Relaxed structures from a DFT study of Al-Ir divacancy in Al3Ir (P63/mmc)

They can include metastable forms and reference structures, such as a clean host or a free molecule. Learned potentials proposed many of the starting structures, and made any amorphous part.

A periodic cell (Al143Ir47), relaxed in r2SCAN:
190
Lattice="12.8153 -7.3989 0 0 14.7978 0 0 0 15.4911" pbc="T T T"
Al 8.502 -2.453 0.618
Al 2.114 1.178 0.636
Al 6.431 1.179 0.637
Al 10.71 1.242 0.612
Al 0.009 4.928 0.619
Al 8.534 4.927 0.619
Al 4.273 4.956 0.632
Al 10.65 8.641 0.612
Al 2.175 8.676 0.623
Al 6.37 8.675 0.623
Al 0.043 12.345 0.619
Al 4.273 -2.405 0.827
Ir 12.74 -4.909 1.909
Al 10.64 -3.668 1.925
Ir 6.526 -1.178 1.87
Ir 10.731 -1.204 1.926
Ir 8.621 2.489 1.908
Al 10.72 3.731 1.924
Ir 2.142 6.127 1.914
Ir 6.403 6.128 1.913
Ir 10.63 6.194 1.926
Al 0.053 7.414 1.931
Al 8.492 7.413 1.931
Ir 4.273 9.771 1.875
Ir 0.048 9.889 1.93
Ir 8.498 9.889 1.93
Ir 2.02 13.62 1.87
Al 12.753 -7.359 1.952
Al 8.608 0.039 1.953
Al 2.128 3.643 1.963
Al 6.418 3.643 1.972
Al 4.272 7.338 1.967
Al 6.321 -3.635 2.071
Al 4.273 2.3 2.09
Al 2.225 11.163 2.071
Al 4.273 -0.354 2.571
Al 10.722 1.241 3.249
Al 0.024 4.919 3.243
Al 8.522 4.919 3.243
Al 10.639 8.64 3.25
Al 8.517 -2.428 3.259
Al 2.206 8.672 3.269
Al 6.339 8.672 3.269
Al 0.028 12.37 3.259
Al 2.187 1.2 3.377
Al 6.358 1.2 3.378
Al 4.273 4.758 3.35
Al 4.272 10.271 4.341
Al 6.222 -1.367 4.393
Al 2.324 13.431 4.393
Al 10.707 -1.258 4.48
Al 0.006 2.423 4.481
Al 8.54 2.422 4.48
Al 10.653 6.141 4.481
Al 2.169 6.192 4.476
Al 6.377 6.193 4.476
Al 0.023 9.876 4.49
Al 8.522 9.876 4.49
Al 4.273 0.196 5.33
Al 6.292 3.649 5.559
Al 2.25 3.651 5.569
Al 4.273 7.524 5.731
Al 6.424 -3.657 5.822
Al 10.734 -3.744 5.806
Ir 8.632 -2.52 5.805
Al 8.554 -0.069 5.768
Ir 10.695 1.186 5.795
Al 10.626 3.655 5.806
Ir 0.055 4.903 5.785
Ir 8.488 4.902 5.785
Ir 12.728 4.879 5.805
Ir 4.272 5.075 5.835
Al 12.807 7.329 5.768
Al 0.019 7.376 5.809
Al 8.526 7.375 5.81
Ir 10.666 8.585 5.796
Ir 2.099 8.666 5.814
Ir 6.446 8.666 5.814
Al 2.121 11.141 5.823
Ir 4.272 -2.418 5.894
Ir 2.027 1.211 5.876
Ir 6.518 1.21 5.877
Al 4.274 2.423 6.861
Al 8.553 -4.932 7.114
Al 10.68 -1.255 7.111
Al 2.241 -1.141 7.068
Al 6.304 -1.141 7.068
Al 0.071 2.461 7.108
Al 8.471 2.462 7.107
Al 12.806 2.467 7.114
Al 2.178 6.135 7.101
Al 6.367 6.132 7.101
Al 10.681 6.144 7.112
Al 4.273 9.897 7.057
Al 10.698 -6.162 8.339
Al 8.489 -2.444 8.332
Al 10.661 1.237 8.338
Al 0.018 4.931 8.337
Al 4.272 4.859 8.338
Al 8.527 4.932 8.337
Al 2.147 8.635 8.342
Al 6.398 8.634 8.342
Al 0.056 12.353 8.332
Al 4.272 -2.467 8.371
Al 2.184 1.264 8.362
Al 6.361 1.263 8.363
Al 10.671 -3.687 9.649
Al 10.688 3.712 9.649
Al 4.272 7.381 9.649
Ir 8.542 -4.93 9.677
Ir 12.811 -4.919 9.685
Ir 2.141 -1.232 9.691
Ir 6.404 -1.232 9.691
Ir 10.675 -1.221 9.671
Al 0.011 0.01 9.664
Al 4.272 0 9.661
Al 8.533 0.01 9.665
Ir 4.272 2.468 9.656
Ir 8.548 2.48 9.685
Al 2.136 3.7 9.673
Al 6.408 3.7 9.672
Ir 2.129 6.16 9.685
Ir 6.415 6.16 9.684
Ir 10.685 6.178 9.671
Al -0.001 7.403 9.662
Al 8.546 7.403 9.663
Ir 4.272 9.848 9.672
Ir 0.002 9.868 9.677
Al 2.144 11.097 9.676
Al 6.401 11.096 9.675
Al 10.678 -6.154 10.98
Al 4.273 -2.461 11.011
Al 8.545 -2.466 10.976
Al 12.808 -2.465 10.983
Al 2.138 1.231 10.984
Al 6.407 1.232 10.984
Al 10.682 1.245 10.979
Al 4.273 4.938 10.982
Al 8.551 4.934 10.983
Al 2.138 8.625 10.979
Al 6.407 8.625 10.978
Al 0 12.332 10.976
Al 8.539 -4.931 12.228
Al 2.128 -1.224 12.237
Al 6.417 -1.224 12.237
Al 10.676 -1.225 12.229
Al 0.007 2.464 12.232
Al 4.272 2.47 12.235
Al 8.539 2.465 12.232
Al 2.139 6.161 12.236
Al 6.407 6.161 12.236
Al 10.684 6.173 12.229
Al 0.006 9.867 12.228
Al 4.272 9.852 12.23
Al 6.406 -3.693 13.538
Al 10.683 -3.701 13.536
Ir 8.552 -2.471 13.535
Ir 2.136 1.23 13.529
Ir 6.409 1.231 13.53
Ir 10.683 1.231 13.541
Al 10.677 3.698 13.536
Ir 0.009 4.93 13.545
Ir 4.273 4.932 13.548
Ir 8.536 4.93 13.545
Ir 12.808 4.928 13.535
Al 0 7.399 13.543
Al 8.545 7.399 13.543
Ir 2.131 8.638 13.535
Ir 6.414 8.638 13.535
Ir 10.677 8.63 13.542
Al 2.139 11.105 13.538
Ir 4.273 -2.45 13.58
Al 0.004 -0.003 13.564
Al 4.272 0.011 13.577
Al 8.541 -0.003 13.564
Al 2.139 3.696 13.589
Al 6.406 3.696 13.589
Al 4.272 7.409 13.571
Al 8.525 -4.92 14.867
Al 12.804 -4.941 14.865
Al 6.373 -1.258 14.86
Al 10.681 -1.242 14.873
Al 4.271 2.481 14.923
Al 8.556 2.458 14.864
Al 2.133 6.191 14.869
Al 6.413 6.191 14.869
Al 10.679 6.157 14.873
Al 0.02 9.877 14.867
Al 4.273 9.944 14.866
Al 2.172 13.54 14.86

A periodic cell (Al143Ir47), relaxed in r2SCAN:
190
Lattice="12.8153 -7.3989 0 0 14.7978 0 0 0 15.4911" pbc="T T T"
Al 8.608 -2.503 0.638
Al 4.25 -2.373 0.617
Al 6.317 1.206 0.617
Al 10.699 1.201 0.614
Al 4.271 4.898 0.606
Al 8.601 4.969 0.621
Al 2.134 8.565 0.621
Al 6.446 8.633 0.614
Al 0.03 12.35 0.606
Al 10.723 -6.105 0.725
Al 12.785 -2.534 0.725
Al 2.164 1.218 0.783
Ir 4.4 2.543 1.838
Ir 2.134 13.416 1.838
Al 6.36 -3.654 1.902
Ir 6.313 -1.178 1.949
Ir 10.607 -1.181 1.893
Al 8.481 0.02 1.902
Ir 0.02 2.455 1.869
Ir 8.597 2.484 1.935
Al 6.494 3.744 1.892
Al 10.733 3.679 1.916
Ir 2.195 6.127 1.931
Ir 10.743 6.135 1.931
Ir 6.496 6.202 1.933
Al 4.317 7.364 1.916
Ir 0.013 9.771 1.933
Ir 4.284 9.811 1.935
Ir 8.463 9.903 1.893
Al 2.141 11.002 1.892
Al 0.005 7.284 2.012
Al 8.646 7.453 2.012
Al 0.085 -0.012 2.055
Al 2.189 3.633 2.055
Al 10.639 -3.675 2.237
Al 4.125 0.085 2.247
Al 10.666 1.214 3.231
Al 6.394 1.306 3.249
Al 4.321 4.918 3.242
Al 6.418 8.654 3.231
Al 0.038 12.298 3.242
Al 4.202 12.307 3.249
Al 8.469 -2.423 3.275
Al 8.615 4.961 3.257
Al 2.147 8.556 3.257
Al 11.019 -5.963 3.454
Al 12.81 -2.861 3.454
Al 1.342 1.692 3.975
Al 2.085 -1.011 4.34
Al 4.055 2.4 4.34
Al 10.715 -1.246 4.435
Al 8.573 9.842 4.435
Al 6.305 -1.173 4.494
Al 8.555 2.478 4.484
Al 12.81 2.453 4.477
Al 2.083 6.05 4.485
Al 6.418 6.178 4.477
Al 10.753 6.271 4.485
Al 4.268 9.851 4.484
Al 10.764 -3.748 5.305
Al 6.372 3.679 5.719
Al 2.137 11.14 5.719
Al 6.413 -3.694 5.801
Ir 4.277 -2.455 5.815
Ir 8.546 -2.467 5.806
Al 8.542 -0.007 5.801
Al 12.798 0.046 5.834
Al 4.058 0.124 5.793
Al 0.135 0.166 5.801
Ir 6.4 1.224 5.815
Ir 10.659 1.298 5.791
Al 2.06 3.5 5.801
Al 10.681 3.762 5.789
Ir 4.241 4.903 5.807
Ir 8.499 4.923 5.804
Al 4.218 7.367 5.789
Al 8.496 7.392 5.834
Ir 6.342 8.618 5.791
Ir 2.122 8.677 5.804
Ir 0.011 12.374 5.807
Ir 0.013 5.033 5.894
Ir 10.599 8.571 5.894
Al 12.591 -4.802 6.973
Al 8.648 -4.859 7.08
Al 10.668 -1.359 7.08
Al 6.329 -1.187 7.092
Al 4.304 2.507 7.117
Al 8.539 2.49 7.109
Al 2.118 6.096 7.106
Al 6.384 6.145 7.109
Al 10.731 6.217 7.106
Al 0.007 9.897 7.109
Al 4.249 9.858 7.109
Al 2.118 13.517 7.117
Al 2.002 1.311 7.722
Al 8.49 -2.435 8.342
Al 10.679 1.192 8.332
Al 8.577 4.962 8.346
Al 2.128 8.589 8.346
Al 6.444 8.654 8.332
Al 10.674 -6.158 8.396
Al 12.806 -2.465 8.396
Al 6.42 1.259 8.359
Al 4.286 4.932 8.365
Al 0.008 12.32 8.365
Al 4.256 12.309 8.359
Al 4.204 0.04 9.499
Al 10.662 -3.688 9.649
Al 0.057 0.019 9.561
Al 2.149 3.641 9.561
Ir 8.528 -4.915 9.68
Ir 12.782 -4.913 9.667
Al 6.392 -3.687 9.686
Ir 6.372 -1.212 9.659
Ir 10.657 -1.228 9.68
Al 8.525 0.009 9.686
Ir 4.345 2.512 9.707
Ir 8.571 2.475 9.672
Al 6.451 3.72 9.675
Al 10.701 3.698 9.671
Ir 2.144 6.133 9.681
Ir 6.437 6.178 9.669
Ir 10.712 6.176 9.681
Al -0.001 7.375 9.693
Al 4.285 7.382 9.671
Al 8.564 7.413 9.693
Ir 0.005 9.835 9.669
Ir 4.279 9.838 9.672
Al 2.141 11.052 9.675
Ir 2.134 13.479 9.707
Al 2.151 1.225 10.815
Al 10.722 -6.168 11.004
Al 8.551 -2.47 10.985
Al 4.259 -2.425 10.98
Al 6.366 1.224 10.98
Al 10.68 1.232 10.977
Al 0.024 4.897 11.004
Al 4.264 4.904 10.986
Al 8.562 4.932 10.989
Al 2.146 8.618 10.989
Al 6.409 8.633 10.977
Al 0.021 12.354 10.986
Al 8.556 -4.938 12.232
Al 2.145 -1.196 12.223
Al 6.413 -1.235 12.228
Al 10.691 -1.241 12.232
Al 0.048 2.439 12.22
Al 4.245 2.441 12.222
Al 8.542 2.452 12.233
Al 12.812 2.471 12.229
Al 2.152 6.163 12.24
Al 6.402 6.167 12.229
Al 10.69 6.154 12.24
Al 4.284 9.874 12.233
Ir 4.293 -2.472 13.534
Ir 8.562 -2.477 13.547
Al 0.013 0.001 13.541
Ir 2.152 1.225 13.521
Ir 6.423 1.218 13.534
Ir 10.69 1.232 13.537
Al 2.142 3.689 13.541
Al 6.401 3.688 13.539
Ir 4.271 4.936 13.536
Ir 8.538 4.928 13.546
Ir 12.812 4.933 13.536
Al 0.01 7.398 13.549
Al 8.55 7.392 13.549
Ir 2.138 8.64 13.546
Ir 6.414 8.624 13.537
Al 2.143 11.111 13.539
Al 6.424 -3.708 13.552
Al 10.707 -3.715 13.564
Al 4.287 -0.008 13.552
Al 8.56 -0.009 13.552
Al 10.676 3.7 13.567
Ir 0.016 4.933 13.563
Al 4.271 7.403 13.567
Ir 10.687 8.619 13.563
Al 2.135 -1.199 14.837
Al 4.242 2.451 14.837
Al 8.577 -4.948 14.866
Al 10.71 -1.253 14.866
Al 6.435 -1.248 14.883
Al 0.046 2.441 14.865
Al 8.529 2.456 14.885
Al 2.109 6.112 14.883
Al 6.42 6.159 14.873
Al 10.713 6.217 14.883
Al 0.013 9.859 14.873
Al 4.274 9.884 14.885

A periodic cell (Al143Ir47), relaxed in r2SCAN:
190
Lattice="12.8153 -7.3989 0 0 14.7978 0 0 0 15.4911" pbc="T T T"
Al 4.139 2.389 0.009
Al 4.255 -2.396 0.623
Al 8.521 -2.445 0.621
Al 6.442 1.193 0.612
Al 10.676 1.21 0.621
Al 0.053 4.882 0.623
Al 8.467 4.888 0.637
Al 4.255 4.981 0.612
Al 12.806 5.059 0.649
Al 2.144 8.601 0.621
Al 6.387 8.64 0.621
Al 10.785 8.56 0.649
Al 1.913 1.104 0.757
Ir 12.737 -4.871 1.835
Ir 2.151 13.465 1.835
Al 6.356 -3.667 1.94
Al 10.633 -3.691 1.895
Ir 6.379 -1.202 1.922
Ir 10.636 -1.222 1.925
Al 4.198 0.201 1.929
Ir 12.797 2.402 1.938
Ir 8.538 2.476 1.914
Al 2.273 3.535 1.929
Al 6.196 3.577 1.938
Al 10.68 3.707 1.928
Ir 2.149 6.125 1.922
Ir 6.414 6.155 1.914
Ir 10.683 6.167 1.923
Al 0.003 7.337 1.94
Al 8.551 7.395 1.928
Ir 4.26 9.822 1.925
Ir 8.479 9.88 1.938
Al 2.12 11.053 1.895
Al 8.51 0.022 2.01
Al 4.274 7.358 2.01
Al 0.086 0.049 2.424
Al 4.22 -2.35 3.244
Al 10.692 1.223 3.246
Al 0.075 4.829 3.244
Al 8.441 4.873 3.235
Al 6.406 8.648 3.246
Al 10.711 -6.141 3.294
Al 8.555 -2.478 3.252
Al 2.133 8.647 3.252
Al 0.038 12.346 3.295
Al 6.194 1.299 3.389
Al 4.222 4.714 3.389
Al 3.483 2.01 3.756
Al 2.133 -0.835 4.274
Al 0.343 2.264 4.274
Al 10.753 -1.261 4.472
Al 6.458 -1.218 4.487
Al 8.532 2.394 4.48
Al 12.804 2.487 4.498
Al 10.606 6.123 4.453
Al 2.175 6.201 4.487
Al 6.34 6.191 4.48
Al 8.556 9.844 4.498
Al 4.285 9.942 4.472
Al 6.262 3.615 5.479
Al 12.776 7.376 5.491
Al 10.784 -3.753 5.717
Al 4.327 0.067 5.674
Al 2.222 3.713 5.674
Al 2.142 11.215 5.717
Al 6.454 -3.663 5.813
Ir 8.634 -2.502 5.796
Ir 4.333 -2.426 5.798
Al 8.632 -0.044 5.836
Ir 10.735 1.216 5.794
Al 10.618 3.681 5.827
Ir 8.451 4.878 5.78
Ir 12.744 4.881 5.836
Ir 0.066 4.965 5.798
Al 0.055 7.42 5.813
Al 8.498 7.354 5.827
Al 4.279 7.497 5.837
Ir 10.601 8.595 5.836
Ir 2.151 8.728 5.796
Ir 6.421 8.687 5.794
Ir 2.158 1.246 5.86
Ir 6.538 1.157 5.891
Ir 4.271 5.083 5.892
Al 4.302 2.484 6.946
Al 2.107 -1.165 7.004
Al 0.046 2.406 7.004
Al 8.583 -4.932 7.115
Al 10.739 -1.268 7.108
Al 6.409 -1.198 7.123
Al 8.454 2.495 7.112
Al 2.168 6.148 7.123
Al 6.388 6.073 7.111
Al 10.746 6.204 7.091
Al 0.021 9.899 7.115
Al 4.271 9.934 7.108
Al 8.558 -2.458 8.347
Al 4.247 -2.412 8.337
Al 10.666 1.245 8.335
Al 0.035 4.883 8.337
Al 8.573 4.949 8.337
Al 2.15 8.639 8.347
Al 6.412 8.614 8.335
Al 10.714 -6.149 8.354
Al 6.38 1.249 8.383
Al 2.184 1.26 8.355
Al 4.272 4.9 8.383
Al 0.033 12.352 8.354
Ir 8.552 -4.924 9.683
Al 10.688 -3.691 9.671
Ir 2.153 -1.233 9.657
Ir 6.408 -1.236 9.684
Ir 10.676 -1.227 9.675
Al 0.029 0.016 9.656
Al 4.279 0.012 9.68
Al 8.539 0.013 9.681
Al 12.814 0.001 9.653
Ir 0.01 2.48 9.658
Ir 4.289 2.476 9.699
Ir 8.561 2.482 9.686
Al 2.15 3.699 9.68
Al 6.425 3.709 9.668
Al 10.698 3.71 9.668
Ir 2.135 6.167 9.684
Ir 6.431 6.172 9.686
Ir 10.7 6.177 9.673
Al 4.281 7.387 9.681
Al 8.562 7.409 9.668
Ir 0.012 9.867 9.683
Ir 4.275 9.858 9.675
Al 2.147 11.1 9.671
Al 6.408 11.096 9.653
Al 10.694 -6.159 10.988
Al 4.29 -2.463 10.98
Al 8.54 -2.466 10.992
Al 10.68 1.248 10.987
Al 2.186 1.261 11.001
Al 6.382 1.26 10.998
Al 0.012 4.946 10.98
Al 4.282 4.896 10.998
Al 8.55 4.936 10.992
Al 2.135 8.628 10.992
Al 6.421 8.624 10.987
Al 0.013 12.34 10.988
Al 8.547 -4.932 12.243
Al 2.161 -1.197 12.216
Al 6.401 -1.204 12.234
Al 10.699 -1.231 12.231
Al 0.045 2.469 12.217
Al 8.504 2.476 12.241
Al 2.159 6.144 12.234
Al 6.397 6.125 12.241
Al 10.689 6.171 12.235
Al 0.002 9.867 12.243
Al 4.284 9.88 12.231
Al 4.289 2.475 12.406
Al 6.422 -3.682 13.549
Al 10.702 -3.712 13.528
Ir 4.282 -2.433 13.539
Al 8.588 -0.019 13.545
Ir 6.483 1.189 13.513
Ir 10.708 1.226 13.548
Al 10.663 3.692 13.534
Ir 0.034 4.924 13.539
Ir 12.795 4.928 13.54
Ir 4.272 5.019 13.513
Al 0.023 7.402 13.549
Al 4.278 7.447 13.545
Al 8.529 7.388 13.534
Ir 10.666 8.616 13.54
Ir 6.416 8.66 13.548
Al 2.137 11.123 13.528
Ir 8.575 -2.477 13.552
Ir 2.104 1.214 13.554
Ir 8.509 4.912 13.561
Al 12.799 7.389 13.571
Ir 2.143 8.664 13.552
Al 4.286 0.06 13.66
Al 2.195 3.681 13.66
Al 6.342 3.661 13.72
Al 12.812 -4.94 14.825
Al 2.129 13.564 14.825
Al 8.582 -4.954 14.888
Al 10.715 -1.261 14.875
Al 6.424 -1.232 14.855
Al 8.558 2.441 14.861
Al 10.628 6.135 14.878
Al 2.146 6.178 14.855
Al 6.394 6.19 14.861
Al 0.001 9.908 14.888
Al 4.265 9.909 14.875

A periodic cell (Al143Ir47), relaxed in r2SCAN:
190
Lattice="12.8153 -7.3989 0 0 14.7978 0 0 0 15.4911" pbc="T T T"
Al 12.585 -2.561 0.485
Al 8.889 -2.474 0.463
Al 10.869 1.096 0.495
Al 2.148 8.73 0.512
Al 10.666 -6.031 0.588
Al 4.254 -2.372 0.591
Al 6.377 1.258 0.593
Al 2.143 1.361 0.622
Al 4.279 4.918 0.558
Al 8.552 4.946 0.591
Al 12.796 4.972 0.587
Al 6.255 8.581 0.612
Al 8.507 0.026 1.576
Al 6.397 -3.663 1.822
Al 10.737 -1.148 1.84
Ir 0.02 2.376 1.833
Al 0.356 7.288 1.752
Ir 8.544 -4.882 1.928
Ir 2.117 -1.221 1.902
Ir 4.188 2.587 1.922
Al 6.379 3.732 1.923
Al 10.673 3.684 1.877
Al 2.004 4.07 1.932
Ir 6.349 6.209 1.91
Ir 10.644 6.165 1.911
Al 3.953 7.266 1.935
Al 8.507 7.446 1.896
Al 12.801 7.387 1.878
Ir 0.014 9.886 1.912
Ir 4.253 9.859 1.9
Al 2.136 11.144 1.874
Ir 6.286 -1.17 1.961
Al 4.201 0.108 1.983
Ir 8.491 2.533 1.95
Al 10.733 -3.7 2.106
Ir 12.7 -2.209 3.023
Al 4.259 -2.438 3.217
Al 8.421 -2.392 3.166
Al 6.48 1.225 3.223
Al 10.626 1.261 3.174
Al 2.047 1.396 3.237
Al 8.537 4.956 3.217
Al 6.339 8.644 3.208
Al 10.693 8.6 3.228
Al 2.13 8.795 3.23
Al 0 12.344 3.22
Al 4.308 4.92 3.28
Al 2.045 6.188 3.934
Al 12.722 -4.597 4.346
Al 2.14 -1.148 4.447
Al 8.532 -4.907 4.452
Al 10.735 -1.371 4.461
Al 6.358 -1.206 4.493
Al 4.294 2.447 4.473
Al 8.566 2.503 4.479
Al 12.769 2.494 4.459
Al 6.41 6.182 4.471
Al 10.67 6.165 4.471
Al 4.266 9.905 4.466
Al 0.026 7.322 5.55
Al 12.812 -7.306 5.708
Al 8.589 -0.009 5.72
Al 2.134 3.761 5.691
Al 4.2 7.373 5.685
Ir 8.519 -2.464 5.77
Ir 4.262 -2.445 5.782
Al 4.281 0.024 5.836
Ir 6.449 1.223 5.79
Ir 10.713 1.24 5.762
Ir 2.171 1.272 5.793
Al 6.427 3.694 5.791
Al 10.695 3.715 5.816
Ir 4.32 4.91 5.833
Ir 8.553 4.941 5.78
Ir 12.807 5.003 5.771
Al 8.513 7.411 5.779
Ir 6.35 8.627 5.782
Ir 10.631 8.642 5.78
Ir 2.102 8.676 5.782
Al 2.113 11.136 5.754
Al 6.391 11.104 5.773
Al 10.641 -3.706 5.875
Ir 12.772 -2.518 6.004
Al 2.085 6.168 6.966
Al 2.108 -1.212 7.086
Al 6.442 -1.222 7.11
Al 10.76 -1.194 7.121
Al 0.04 2.489 7.057
Al 4.25 2.521 7.107
Al 8.54 2.459 7.103
Al 6.37 6.177 7.1
Al 10.693 6.207 7.096
Al 0.021 9.804 7.075
Al 4.251 9.862 7.088
Al 8.506 9.862 7.094
Al 10.697 -6.121 8.332
Al 8.586 -2.451 8.341
Al 4.271 -2.448 8.34
Al 6.392 1.248 8.348
Al 2.142 1.25 8.349
Al 10.683 1.261 8.34
Al 12.809 4.91 8.329
Al 8.548 4.95 8.341
Al 2.15 8.598 8.324
Al 6.39 8.637 8.348
Al 0.035 4.921 8.421
Al 4.226 4.98 8.356
Ir 8.569 -4.92 9.648
Ir 2.143 -1.234 9.645
Al 0.005 7.41 9.637
Ir 0.008 9.871 9.629
Ir 4.297 9.879 9.647
Al 0.008 14.789 9.64
Al 6.438 -3.675 9.651
Al 10.703 -3.68 9.702
Ir 6.417 -1.207 9.66
Ir 10.682 -1.21 9.708
Al 4.27 0.01 9.68
Al 8.549 0.019 9.667
Ir 0.008 2.453 9.66
Ir 4.266 2.475 9.666
Ir 8.534 2.479 9.656
Al 2.13 3.717 9.691
Al 6.393 3.723 9.656
Al 10.68 3.698 9.682
Ir 2.148 6.191 9.668
Ir 6.415 6.187 9.653
Ir 10.686 6.168 9.652
Al 4.285 7.418 9.687
Al 8.556 7.409 9.652
Al 2.153 11.097 9.65
Al 10.703 -6.16 10.97
Al 4.328 -2.458 10.992
Al 8.612 -2.401 10.989
Al 12.792 -2.365 11.011
Al 6.427 1.249 10.992
Al 10.696 1.168 10.988
Al 2.116 1.262 10.993
Al 8.532 4.912 10.995
Al 4.231 4.969 10.991
Al 2.124 8.609 10.956
Al 6.455 8.669 11.001
Al 0.017 12.317 10.984
Al 8.65 -4.842 12.225
Al 12.767 -4.825 12.211
Al 2.172 -1.207 12.21
Al 12.813 2.36 12.207
Al 4.303 2.481 12.217
Al 6.378 6.185 12.217
Al 10.679 6.199 12.211
Al 4.233 9.813 12.207
Al 6.529 -1.171 12.263
Al 8.595 2.353 12.256
Al 2.067 6.226 12.348
Al 10.711 -1.198 12.516
Ir 10.681 -6.102 13.526
Ir 8.46 -2.537 13.492
Al 4.336 -0.001 13.549
Al 0.015 0.07 13.475
Ir 2.2 1.243 13.537
Ir 10.727 1.367 13.494
Al 6.508 3.677 13.521
Al 10.693 3.785 13.507
Ir 0.103 4.881 13.479
Ir 4.392 4.879 13.497
Ir 8.574 5.019 13.534
Al 8.527 7.467 13.495
Ir 2.106 8.685 13.478
Al 2.108 11.137 13.494
Al 6.349 11.086 13.454
Ir 4.237 12.344 13.53
Ir 0.007 12.423 13.533
Ir 6.487 1.212 13.555
Al 2.219 3.721 13.567
Ir 6.335 8.616 13.553
Al 4.202 7.359 13.668
Al 10.693 -3.564 13.854
Al 8.74 -0.092 14.029
Al 12.739 -0.075 14.024
Al 2.122 -1.155 14.843
Al 0.051 2.456 14.801
Al 4.316 2.476 14.839
Al 6.43 6.153 14.834
Al 10.67 6.264 14.845
Al 4.256 9.944 14.826
Al 0 9.965 14.811
Al 6.486 -1.29 14.904
Al 8.636 2.449 14.898
Al 8.42 9.865 14.857
Al 2.082 6.132 15.181
